Relaxed point defects in MgCa7Cu8N8 (I-4m2)

Each is one defect in a periodic cell, named by the atoms that it adds and removes. Nearby atoms may have rearranged, and its site needn't be the most stable one. Unless it was free, the lattice is the bulk crystal's, which may come from another functional.

Cu in place of one Ca atom (Ca27Cu33Mg4N32, charge -1), relaxed in r2SCAN:
96
Lattice="-7.3065 -7.3065 0 7.3065 -7.3065 0 0 0 13.265" pbc="T T T"
Ca -0.01 -3.616 0.036
Ca 3.636 -3.637 0.011
Mg -0.025 -0.035 -0.001
Mg -0.026 -7.231 0.053
N -5.62 -7.291 1.436
N -1.749 -7.285 1.527
N 1.711 -7.281 1.532
N 5.582 -7.298 1.476
Cu -1.818 -12.777 1.573
Cu 1.806 -12.776 1.601
Cu -5.467 -9.104 1.649
Cu -1.845 -9.114 1.632
Cu 1.829 -9.112 1.641
Cu 5.461 -9.116 1.631
N -1.826 -10.946 1.669
N 1.817 -10.945 1.657
Cu -1.85 -5.468 1.651
Cu 1.832 -5.464 1.671
N -1.838 -3.637 1.676
N 1.83 -3.629 1.699
Ca 0.004 -14.588 3.253
Ca 0.002 -10.962 3.324
Ca 3.64 -10.963 3.33
Ca -3.642 -7.3 3.312
Ca -0.001 -7.32 3.287
Ca 3.666 -7.299 3.313
Ca -0.001 -3.655 3.323
Ca -3.63 -10.96 3.359
N 0.025 -1.82 4.949
N 0.016 -12.783 4.981
Cu -5.452 -9.109 4.974
Cu -1.812 -9.147 5.022
N 0.017 -9.146 4.997
Cu 1.848 -9.119 4.992
Cu -5.459 -5.506 5.003
Cu -1.81 -5.512 4.982
N 0.019 -5.494 4.972
Cu 1.845 -5.508 4.993
Cu -1.807 -1.811 4.964
Cu -1.813 -12.781 5.058
N 3.681 -9.217 5.06
N -3.628 -5.419 5.074
N 3.665 -5.39 5.127
N -3.635 -9.251 5.16
Mg -3.552 -3.675 6.562
Ca 0.05 -3.661 6.591
Mg 3.622 -3.674 6.602
Ca 0.009 -0.012 6.638
Ca 0.071 -10.965 6.71
Ca -3.638 -7.315 6.695
Ca 0 -7.32 6.674
Ca 3.635 -7.338 6.671
N 2.157 -10.962 7.89
N -1.813 -3.691 8.134
N 2.022 -3.659 8.076
Cu 1.875 -9.173 8.237
Cu 5.461 -5.517 8.194
Cu -1.81 -1.868 8.245
Cu 1.858 -12.75 8.252
Cu -1.766 -9.18 8.342
N 5.452 -7.351 8.281
N -5.509 -7.302 8.325
N -1.828 -7.345 8.334
Cu -1.782 -5.509 8.304
Cu 1.843 -5.484 8.284
Cu 1.837 -1.837 8.289
N -1.719 -11.008 8.383
N 1.788 -7.322 8.351
Ca 3.598 -10.948 9.838
Ca -3.609 -10.974 9.928
Ca 0.002 -3.649 9.949
Ca -0.024 -14.573 9.955
Cu -0.608 -11.564 9.967
Ca 0.001 -7.37 10.049
Ca -3.659 -7.306 9.953
Ca 3.642 -7.309 9.953
N -0.051 -12.712 11.535
Cu 1.779 -12.723 11.567
N -3.653 -9.138 11.602
Cu -1.796 -9.134 11.633
Cu 1.783 -9.104 11.65
N 3.633 -9.143 11.576
Cu 5.47 -9.132 11.6
N -3.692 -5.453 11.563
N 3.604 -5.482 11.617
Cu -1.857 -5.423 11.594
Cu 1.815 -1.836 11.593
Cu 1.782 -5.453 11.652
Cu 5.436 -5.5 11.715
N -0.041 -5.49 11.754
N -0.009 -1.678 11.772
N -0.008 -8.848 11.981
Ca 3.637 -10.95 13.242
Ca -0.005 -10.901 13.193
Ca -3.661 -7.283 13.199
Ca 3.614 -7.317 13.224

Cu in place of one Mg atom (Ca28Cu33Mg3N32, charge -1), relaxed in r2SCAN:
96
Lattice="-7.3065 -7.3065 0 7.3065 -7.3065 0 0 0 13.265" pbc="T T T"
Ca -3.644 -10.959 0.003
Ca 3.679 -7.324 0.009
Ca -3.636 -3.648 0.004
Ca 0.025 -10.97 0.068
N 1.633 -7.278 1.443
N -5.574 -7.256 1.505
N -1.789 -7.305 1.492
Cu -5.486 -9.091 1.623
Cu -1.853 -9.129 1.625
Cu -1.856 -5.479 1.629
Cu 1.808 -5.462 1.619
Cu 5.448 -5.507 1.645
N -1.804 -10.962 1.67
N 1.869 -10.912 1.717
Cu 1.829 -9.088 1.666
Cu 5.426 -9.111 1.681
Cu -5.422 -5.438 1.74
N -1.796 -3.647 1.653
N 1.847 -3.62 1.67
N 5.228 -7.307 1.878
Ca -0.042 -7.3 3.243
Ca 7.237 -7.302 3.21
Ca -0.004 -10.953 3.324
Ca -3.657 -7.306 3.3
Ca 0.004 -3.647 3.291
Ca 3.531 -7.293 3.402
Ca 3.658 -3.661 3.358
Ca -3.626 -3.637 3.378
Cu -5.482 -5.514 4.947
N -0.011 -1.814 4.945
N -0.01 -12.797 4.959
Cu -5.484 -9.099 4.96
Cu -1.844 -9.108 4.988
N -0.013 -9.13 4.973
Cu 1.818 -9.129 5.014
Cu 5.462 -9.112 5.004
Cu -1.843 -5.509 4.985
N -0.012 -5.481 4.954
Cu 1.817 -5.483 5.017
Cu 5.462 -5.5 5.007
N -3.664 -9.23 5.123
N -3.664 -5.393 5.139
N 3.638 -9.246 5.183
N 3.639 -5.373 5.173
Ca -0.006 -10.976 6.592
Ca -7.302 -7.309 6.641
Ca -0.001 -7.31 6.643
Mg -3.665 -3.667 6.621
Mg 3.647 -3.661 6.621
Ca -0.01 -3.645 6.565
Ca -3.668 -7.316 6.668
Ca 3.665 -7.319 6.702
N -1.941 -10.975 8.101
N 1.935 -10.974 8.09
N -1.955 -3.671 8.052
N 1.952 -3.671 8.06
Cu -1.829 -5.49 8.25
Cu 1.835 -5.492 8.249
Cu -1.798 -12.794 8.291
Cu 1.809 -12.791 8.312
Cu -1.808 -9.156 8.273
Cu 1.808 -9.155 8.28
N -5.487 -7.321 8.328
N -1.819 -7.323 8.31
N 1.827 -7.322 8.332
N 5.498 -7.321 8.339
Cu -1.811 -1.85 8.26
Cu 1.819 -1.85 8.26
Ca -3.639 -7.324 9.948
Ca 0.018 -3.777 9.86
Ca 3.655 -3.668 9.889
Ca -3.632 -3.644 9.872
Ca 0.003 -10.968 9.953
Ca 0.008 -7.341 10.01
Ca 3.667 -7.317 9.981
Ca 0.006 -0.058 10.046
N 0 -2.053 11.392
Cu 1.871 -12.716 11.514
Cu -1.788 -12.78 11.641
Cu -1.818 -9.167 11.632
Cu 1.826 -9.174 11.627
N -3.652 -9.149 11.582
N 3.658 -9.142 11.604
N -3.608 -5.463 11.566
Cu -1.786 -5.467 11.598
Cu 1.847 -5.491 11.644
N 3.684 -5.488 11.613
Cu -1.806 -1.896 11.575
Cu 1.807 -1.878 11.591
N 0.048 -12.84 11.726
N 0.002 -9.052 11.792
N 0.027 -5.635 11.788
Cu 0.591 -13.999 13.247
Ca -3.681 -7.298 13.194
Mg -0.014 -7.31 13.256
Ca -0.003 -3.615 13.256

Mg in place of one N atom (Ca28Cu32Mg5N31, charge +1), loosely relaxed in r2SCAN:
96
Lattice="-7.3065 -7.3065 0 7.3065 -7.3065 0 0 0 13.265" pbc="T T T"
Ca -0.046 -10.85 -0.001
Mg 0.018 -7.316 0.015
Ca -3.631 -3.631 0.016
Ca -3.683 -10.91 0.077
Ca 0.04 -3.709 0.11
Mg -6.118 -8.147 0.569
Cu 1.563 -12.894 1.146
N 5.497 -7.283 1.426
N 1.683 -7.424 1.472
N -1.667 -7.293 1.518
Cu 1.842 -9.237 1.638
Cu -1.768 -1.802 1.628
Cu -1.808 -12.773 1.704
N 1.863 -11.09 1.652
N -1.812 -10.948 1.708
Cu -1.845 -9.116 1.72
Cu 1.844 -5.613 1.724
Cu -1.791 -5.474 1.684
N -1.802 -3.642 1.699
N 1.881 -3.81 1.764
Cu -5.233 -9.335 2.312
Ca 0.07 -11.01 3.305
Ca 3.66 -7.38 3.332
Ca -7.271 -7.303 3.291
Ca 0.043 -7.347 3.289
Ca -3.526 -7.296 3.399
Ca -3.655 -3.706 3.351
Ca -0.01 -3.708 3.371
Ca 3.776 -3.784 3.465
Cu -5.425 -9.144 4.846
N 0.033 -12.825 4.967
Cu -1.8 -9.152 4.988
N 0.032 -9.168 4.971
Cu 1.863 -9.143 4.998
Cu 5.508 -5.563 5.023
Cu -5.443 -5.526 5.046
N 0.032 -5.512 5.01
Cu 1.866 -5.547 5.024
Cu -1.801 -1.828 4.962
N 0.034 -1.822 4.999
N 3.687 -9.262 5.123
Cu -1.798 -5.519 5.051
N -3.623 -5.416 5.145
N -3.616 -9.284 5.21
N 3.688 -5.447 5.209
Ca 0.005 -10.981 6.579
Mg -3.626 -3.66 6.622
Ca 0.03 -3.647 6.596
Ca -3.646 -7.347 6.695
Ca 0.017 -7.333 6.657
Ca 3.682 -7.347 6.701
Mg 3.665 -3.668 6.66
Ca 0.018 -0.027 6.659
N 1.971 -10.95 8.066
N -1.938 -10.949 8.09
N -1.912 -3.642 8.118
N 1.93 -3.642 8.121
Cu -1.808 -12.766 8.317
Cu 1.831 -12.768 8.25
Cu -1.809 -9.132 8.292
Cu 1.841 -9.131 8.263
N -5.477 -7.299 8.337
N -1.815 -7.299 8.326
N 1.836 -7.301 8.338
Cu -1.803 -5.465 8.271
Cu 1.816 -5.468 8.295
Cu -1.778 -1.827 8.321
N 5.508 -7.301 8.355
Cu 1.792 -1.827 8.353
Ca -3.668 -10.902 9.86
Ca 0.05 -10.869 9.87
Ca 3.655 -10.931 9.886
Ca -3.646 -7.239 9.948
Ca -0.02 -3.671 9.913
Ca 0.021 -14.55 9.986
Ca 0.007 -7.268 9.996
Ca 3.662 -7.282 9.967
Cu -1.931 -12.561 11.421
N -0.103 -12.62 11.495
Cu -5.471 -9.087 11.568
N -3.647 -9.082 11.596
Cu -1.807 -9.139 11.565
Cu 1.856 -9.119 11.608
N 3.711 -9.104 11.615
N -3.685 -5.428 11.585
Cu -1.845 -5.388 11.596
Cu 1.772 -5.384 11.575
N 3.581 -5.41 11.599
Cu 1.765 -12.738 11.732
N 0.021 -8.968 11.743
Cu -1.756 -1.756 11.747
N -0.038 -5.522 11.763
N 0.064 -1.461 12.119
Mg 6.664 -6.736 12.965
Ca 3.54 -7.264 13.225
Ca -3.443 -7.233 13.196

Mg in place of one N atom (Ca28Cu32Mg5N31, charge +3), loosely relaxed in r2SCAN:
96
Lattice="-7.3065 -7.3065 0 7.3065 -7.3065 0 0 0 13.265" pbc="T T T"
Ca 0.04 -11.005 0.046
Ca -3.664 -10.938 0.042
Ca -3.664 -3.676 0.044
Ca 0.039 -3.609 0.043
Mg 0.01 -7.307 0.053
Mg -6.439 -7.277 0.651
N 6.071 -7.308 1.164
N -1.631 -7.307 1.543
Cu -1.69 -12.843 1.556
N 1.758 -7.304 1.581
Cu -1.689 -1.772 1.557
N -1.81 -11.007 1.689
N 1.854 -11.01 1.718
Cu -1.809 -9.155 1.676
Cu 1.852 -9.153 1.723
Cu -1.81 -5.459 1.677
Cu 1.852 -5.454 1.718
N -1.808 -3.607 1.689
N 1.853 -3.596 1.718
Cu -5.308 -9.081 1.948
Cu -5.303 -5.52 1.972
Ca 0.044 -7.305 3.326
Ca -3.572 -11.009 3.414
Ca 0.008 -10.958 3.361
Ca 3.587 -7.306 3.439
Ca 7.224 -7.307 3.428
Ca 0.01 -3.653 3.359
Ca -3.568 -3.599 3.415
Ca -3.406 -7.309 3.472
Cu -5.434 -9.095 4.869
Cu -5.434 -5.517 4.862
N 0.028 -12.794 4.997
Cu -1.799 -9.148 5.031
N 0.024 -9.139 4.994
Cu 1.851 -9.115 5.038
Cu 5.494 -9.088 5.01
Cu -1.799 -5.464 5.028
N 0.024 -5.473 4.993
Cu 1.85 -5.498 5.039
Cu 5.494 -5.525 5.009
N 0.028 -1.819 4.996
N -3.625 -9.248 5.16
N 3.677 -9.197 5.158
N -3.625 -5.365 5.16
N 3.677 -5.416 5.157
Ca 0.012 -10.974 6.611
Ca 0.012 -3.64 6.61
Mg -3.64 -10.964 6.65
Ca -7.277 -7.307 6.66
Ca -3.608 -7.306 6.686
Ca 0.016 -7.306 6.685
Ca 3.661 -7.308 6.73
Mg -3.641 -3.65 6.65
N -1.94 -10.96 8.119
N 1.941 -10.961 8.095
N -1.942 -3.655 8.115
N 1.943 -3.655 8.094
Cu -5.444 -9.143 8.233
Cu -5.447 -5.473 8.235
Cu -1.819 -12.776 8.321
Cu -1.808 -9.141 8.294
Cu 1.817 -9.141 8.291
N -5.416 -7.308 8.265
N 5.506 -7.308 8.337
Cu -1.808 -5.473 8.294
Cu 1.819 -5.476 8.289
Cu -1.82 -1.84 8.321
N -1.799 -7.307 8.352
N 1.823 -7.308 8.369
Ca -7.207 -7.309 9.815
Ca -3.692 -10.916 9.87
Ca 0.018 -10.948 9.903
Ca -3.694 -3.702 9.868
Ca 0.021 -3.672 9.9
Ca -3.633 -7.309 9.956
Ca -0.009 -7.309 10.031
Ca 3.642 -7.308 9.965
Cu -1.896 -12.585 11.492
Cu -1.901 -2.039 11.478
N -0.064 -12.901 11.635
Cu 1.786 -9.182 11.624
N -3.687 -9.129 11.621
N 3.611 -9.146 11.64
N -3.685 -5.486 11.621
N 3.614 -5.47 11.641
Cu 1.788 -5.435 11.626
N -0.068 -1.731 11.616
Cu -1.837 -9.192 11.654
Cu -5.522 -9.035 11.719
Cu -5.518 -5.579 11.716
Cu -1.835 -5.423 11.653
N -0.022 -9.06 11.82
N -0.02 -5.558 11.819
Mg 6.273 -7.321 12.394
Ca -3.414 -7.308 13.213
Ca 3.502 -7.308 13.256

Mg in place of one N atom (Ca28Cu32Mg5N31, charge -1), relaxed in r2SCAN:
96
Lattice="-7.3065 -7.3065 0 7.3065 -7.3065 0 0 0 13.265" pbc="T T T"
Mg -0.028 -7.332 0.01
Mg -0.019 -0.028 0.033
Ca 0.012 -10.994 0.068
Ca 3.612 -10.988 0.056
Ca -0.039 -3.678 0.071
N -5.636 -7.363 1.448
N -1.734 -7.358 1.431
N 1.689 -7.352 1.487
N 5.554 -7.351 1.491
Cu -1.825 -9.18 1.606
Cu -1.868 -5.536 1.647
Cu 5.454 -5.53 1.647
Cu 1.779 -1.879 1.644
N -1.841 -11.006 1.675
N 1.827 -11.005 1.732
Cu 1.827 -9.167 1.695
Cu 5.418 -9.168 1.665
Cu -5.502 -5.543 1.717
Cu 1.811 -5.536 1.66
N -1.88 -3.696 1.723
N 1.804 -3.707 1.685
Ca -3.671 -7.559 3.195
Ca -0.041 -0.077 3.245
Ca -0.018 -11.003 3.336
Ca -0.012 -7.363 3.25
Ca 3.639 -3.773 3.339
Ca -0.031 -3.704 3.333
Ca 3.635 -7.343 3.354
Ca -3.674 -3.673 3.414
N -3.65 -5.735 4.543
Cu -5.512 -5.685 4.816
Cu -1.837 -9.208 4.933
Cu -1.824 -5.662 4.85
Cu 1.805 -1.91 4.937
N -0.019 -12.84 4.963
N -0.009 -9.156 4.98
Cu 1.822 -9.111 5.002
Cu 5.443 -9.133 5.014
Cu 1.82 -5.551 4.984
Cu 5.468 -5.56 4.967
N -0.004 -5.519 4.954
N -0.03 -1.876 4.972
N -3.667 -9.436 5.073
N 3.647 -5.458 5.131
N 3.631 -9.197 5.27
Cu -3.714 -5.35 6.37
Ca 0.045 -10.962 6.628
Mg 3.662 -3.777 6.612
Ca -0.045 -3.683 6.64
Ca -0.047 -0.055 6.643
Ca -0.045 -7.293 6.678
Ca -3.654 -7.851 6.79
Ca 3.621 -7.221 6.757
Mg 3.625 -10.37 7.095
N 1.983 -3.576 8.042
N -1.941 -10.957 8.071
Cu -2.09 -5.463 8.18
Cu -1.65 -12.759 8.3
Cu -1.714 -9.168 8.342
Mg -5.387 -5.421 8.251
Cu 1.811 -5.369 8.266
N -1.846 -3.594 8.328
N 1.883 -10.746 8.362
Cu 1.73 -8.963 8.434
N -1.838 -7.336 8.364
N 5.445 -7.266 8.354
N 1.745 -7.16 8.379
Cu -1.723 -1.771 8.37
Cu 1.659 -1.783 8.464
Ca -3.648 -10.956 9.85
Ca -0.011 -10.937 9.993
Ca 3.677 -10.885 10.029
Ca -3.615 -7.356 10.003
Ca -0.056 -7.254 10.035
Ca 3.627 -7.27 9.977
Ca -0.041 -3.668 9.988
Ca 7.22 -7.314 10.087
Cu 1.786 -12.803 11.534
Cu -1.839 -12.758 11.649
N -3.663 -9.15 11.62
Cu -1.829 -9.172 11.641
N -3.682 -5.492 11.62
N 3.632 -5.464 11.611
Cu 1.797 -5.448 11.65
Cu 1.8 -1.857 11.559
Cu 1.803 -9.123 11.671
N 3.638 -9.108 11.684
Cu 5.471 -9.136 11.702
Cu -1.849 -5.475 11.668
N -0.015 -9.037 11.824
N -0.026 -5.582 11.819
N -0.023 -12.917 11.872
N -0.014 -1.747 11.858
Ca -3.705 -7.326 13.223
Ca 3.625 -7.294 13.256
Ca 3.624 -3.659 13.264

Mg in place of one N atom (Ca28Cu32Mg5N31, charge +2, atomic moments summing to 0.6 μB), loosely relaxed in r2SCAN:
96
Lattice="-7.3065 -7.3065 0 7.3065 -7.3065 0 0 0 13.265" pbc="T T T"
Ca -0.045 -10.871 0.01
Ca 3.664 -10.943 0.008
Mg 0.04 -7.314 0.024
Ca -3.678 -10.913 0.054
Ca -0.018 -3.722 0.074
Mg -6.081 -8.239 0.511
Cu 1.669 -12.924 1.223
N 5.54 -7.277 1.43
N 1.727 -7.378 1.517
N -1.639 -7.292 1.528
N 1.832 -11.091 1.64
Cu 1.835 -9.22 1.626
Cu -1.794 -1.801 1.629
Cu -1.83 -12.769 1.694
N -1.823 -10.947 1.714
Cu -1.84 -9.116 1.722
Cu -1.802 -5.472 1.688
Cu 1.829 -5.54 1.707
N 1.811 -3.705 1.678
N -1.839 -3.637 1.7
Cu -5.248 -9.302 2.37
Ca -0.005 -14.59 3.307
Ca 0.058 -11.001 3.317
Ca 3.647 -7.364 3.345
Ca 0.051 -7.334 3.304
Ca -3.492 -7.265 3.421
Ca -3.675 -3.701 3.358
Ca -0.039 -3.702 3.365
Ca -3.532 -11.077 3.468
Cu -5.432 -9.119 4.842
N 0.026 -12.817 4.965
N 0.025 -9.163 4.97
Cu -1.804 -9.149 4.992
Cu 1.857 -9.142 5.006
Cu 5.502 -5.553 5.036
Cu -5.449 -5.522 5.045
N 0.027 -5.499 5.003
Cu 1.859 -5.523 5.022
Cu -1.807 -1.823 4.956
N 0.031 -1.819 4.985
N 3.682 -9.255 5.113
Cu -1.801 -5.497 5.06
N -3.627 -5.408 5.146
N -3.625 -9.273 5.196
N 3.682 -5.44 5.198
Ca 0.007 -10.976 6.588
Mg -3.627 -3.658 6.628
Ca 0.03 -3.643 6.595
Ca -3.644 -7.341 6.7
Ca 0.018 -7.326 6.659
Ca 3.678 -7.344 6.701
Mg 3.664 -3.665 6.662
Ca 0.016 -0.021 6.659
N -1.935 -10.952 8.094
N 1.969 -10.954 8.079
N -1.911 -3.644 8.117
N 1.934 -3.643 8.111
Cu 1.83 -12.771 8.25
Cu -1.805 -12.769 8.312
Cu -1.805 -9.136 8.299
Cu 1.839 -9.133 8.263
N -5.477 -7.302 8.334
N -1.812 -7.302 8.326
N 1.837 -7.303 8.336
Cu -1.802 -5.468 8.269
Cu 1.82 -5.47 8.288
Cu -1.777 -1.829 8.321
N 5.509 -7.303 8.351
Cu 1.798 -1.83 8.361
Ca -3.662 -10.915 9.852
Ca 0.057 -10.893 9.884
Ca 3.656 -10.932 9.882
Ca -3.643 -7.246 9.94
Ca -0.013 -3.688 9.889
Ca 0.022 -14.554 9.974
Ca 0.01 -7.282 9.992
Ca 3.662 -7.287 9.961
Cu -1.92 -12.582 11.448
N -0.087 -12.658 11.548
Cu -5.464 -9.101 11.515
N -3.642 -9.09 11.608
Cu -1.799 -9.147 11.566
Cu 1.859 -9.118 11.62
N 3.712 -9.108 11.621
N -3.687 -5.432 11.576
Cu -1.844 -5.4 11.592
Cu 1.775 -5.396 11.578
N 3.588 -5.411 11.598
N -0.036 -5.532 11.745
Cu -1.759 -1.765 11.729
Cu 1.772 -12.791 11.777
N 0.026 -8.983 11.76
N 0.07 -1.485 12.101
Mg 6.642 -6.819 12.95
Ca 3.547 -7.261 13.227
Ca -3.377 -7.234 13.175

Mg in place of one Cu atom (Ca28Cu31Mg5N32, charge +1), loosely relaxed in r2SCAN:
96
Lattice="-7.3065 -7.3065 0 7.3065 -7.3065 0 0 0 13.265" pbc="T T T"
Ca -0.09 -10.779 0.007
Ca 3.648 -3.661 0.012
Ca -0.001 -3.664 0.051
Mg 1.644 -12.801 1.221
N -5.536 -7.36 1.54
N -1.704 -7.309 1.467
N 1.722 -7.311 1.457
N 5.603 -7.318 1.465
Cu -1.759 -12.795 1.638
N 1.808 -10.952 1.644
Cu 1.829 -9.116 1.628
Cu -1.882 -5.491 1.639
Cu 1.846 -5.504 1.645
Cu 1.84 -1.87 1.647
N -1.847 -10.959 1.701
Cu -1.845 -9.122 1.691
Cu 5.472 -9.132 1.678
N -1.85 -3.658 1.705
N 1.827 -3.686 1.694
Ca -0.005 -10.918 3.332
Ca -3.654 -7.344 3.339
Ca 0.006 -7.291 3.26
Ca 3.658 -7.298 3.33
Ca -0.004 -3.676 3.34
Ca -0.001 -0.062 3.286
Ca 3.63 -10.941 3.372
Ca 3.65 -3.672 3.384
N 0.005 -12.796 4.923
Cu -5.477 -9.124 5.009
Cu -1.836 -9.104 4.995
N -0.003 -9.117 4.971
Cu 1.83 -9.095 4.997
Cu 5.47 -9.113 5.001
Cu -5.475 -5.511 4.971
Cu -1.837 -5.508 4.991
N -0.002 -5.488 4.975
Cu 1.834 -5.511 5.004
Cu 5.481 -5.512 4.984
N -0.004 -1.837 4.983
N -3.655 -9.233 5.143
N 3.649 -9.224 5.142
N -3.66 -5.395 5.107
N 3.66 -5.398 5.137
Mg -3.65 -10.96 6.629
Ca 0.002 -10.961 6.582
Mg 3.65 -10.953 6.628
Ca -0.007 -7.304 6.648
Ca -0.006 -3.659 6.6
Ca -3.661 -7.306 6.684
Ca 3.665 -7.305 6.686
Ca 0.002 -0.001 6.656
N -1.927 -10.958 8.094
N 1.935 -10.956 8.104
N -1.951 -3.649 8.1
N 1.945 -3.649 8.093
Cu -1.791 -12.776 8.285
Cu 1.805 -12.774 8.279
Cu -1.811 -9.137 8.291
Cu 1.814 -9.134 8.278
N -5.49 -7.3 8.347
N -1.835 -7.301 8.325
N 1.827 -7.3 8.315
N 5.502 -7.302 8.342
Cu -1.819 -5.468 8.274
Cu 1.812 -5.467 8.267
Cu -1.804 -1.832 8.302
Cu 1.809 -1.832 8.291
Ca 0.012 -10.94 9.919
Ca 3.661 -7.279 9.948
Ca -3.653 -3.662 9.879
Ca 0.004 -3.658 9.944
Ca 3.664 -3.673 9.87
Ca 0.01 -14.584 10.024
Ca -3.657 -7.285 9.959
Ca 0.003 -7.264 9.976
Cu -1.82 -9.148 11.531
N -3.65 -9.161 11.564
Cu 1.824 -9.129 11.564
N 3.657 -9.113 11.567
N 3.679 -5.471 11.613
Cu 1.837 -5.446 11.623
Cu 1.825 -1.872 11.582
Cu -1.818 -1.848 11.567
Cu -1.792 -12.752 11.702
Cu 1.83 -12.746 11.733
N -0.001 -8.985 11.704
N -3.656 -5.477 11.683
Cu -1.821 -5.451 11.674
N 0.008 -5.555 11.766
N 0.001 -1.757 11.757
N 0.028 -12.895 11.956
Ca -3.597 -7.413 13.214
Mg 0.01 -7.277 13.243
Ca 3.658 -7.301 13.22
Mg -0.074 -0.154 13.249
Ca 3.698 -10.86 13.255
